Relaxed structures from a DFT study of gaseous IrH(PF3)4; name: hydridotetrakis(trifluorophosphine)iridium

They can include metastable forms and fragments. An ion may have rearranged or come apart. Learned potentials proposed many of the starting structures.

The neutral form of IrH(PF3)4 (12 F, 1 H, 1 Ir and 4 P atoms, singlet), relaxed in ωB97X-D3(BJ):
18
pbc="F F F"
Ir 0.166 -0.099 -0.222
H 1.073 -0.655 -1.459
F -2.61 0.513 1.394
P -1.064 0.65 1.471
F -0.978 2.154 1.853
F -0.843 0.036 2.882
F 3.191 -0.637 0.903
P 2.131 0.469 0.604
F 3.063 1.411 -0.22
F 2.195 1.22 1.974
F -1.811 2.215 -1.422
P -0.716 1.165 -1.8
F 0.212 2.092 -2.644
F -1.455 0.489 -2.998
F -1.116 -2.877 -1.358
P -0.474 -2.206 -0.104
F 0.581 -3.317 0.192
F -1.546 -2.623 0.955

The cation of IrH(PF3)4 (12 F, 1 H, 1 Ir and 4 P atoms, charge +1, doublet), relaxed in ωB97X-D3(BJ):
18
pbc="F F F"
Ir -0.192 -0.198 -0.408
H 0.502 -0.774 -1.761
F -2.886 0.21 1.424
P -1.383 0.534 1.403
F -1.397 2.048 1.676
F -0.941 -0.006 2.776
F 2.567 -0.766 1.185
P 1.832 0.316 0.372
F 2.902 0.687 -0.665
F 1.923 1.516 1.336
F -1.101 2.879 -1.147
P -0.467 1.609 -1.739
F 0.818 2.179 -2.358
F -1.337 1.386 -2.982
F -1.106 -3.278 -0.765
P -0.21 -2.4 0.117
F 1.139 -3.123 0.009
F -0.663 -2.818 1.527

The anion of IrH(PF3)4 (12 F, 1 H, 1 Ir and 4 P atoms, charge -1, doublet), relaxed in ωB97X-D3(BJ):
18
pbc="F F F"
Ir -0.167 0.255 -0.193
H -0.805 1.264 -1.32
F 1.592 -2.385 0.735
P 0.754 -1.2 1.414
F -0.511 -2.297 1.697
F 2.218 -0.438 1.817
F -1.72 -1.13 -2.692
P -1.29 -1.334 -1.186
F -0.713 -2.786 -1.354
F -2.717 -1.782 -0.679
F 1.871 1.504 -2.396
P 1.789 0.863 -0.954
F 2.645 1.979 -0.239
F 2.97 -0.157 -1.14
F -2.755 1.717 1.173
P -1.185 1.536 1.241
F -1.103 1.304 2.798
F -0.873 3.087 1.279
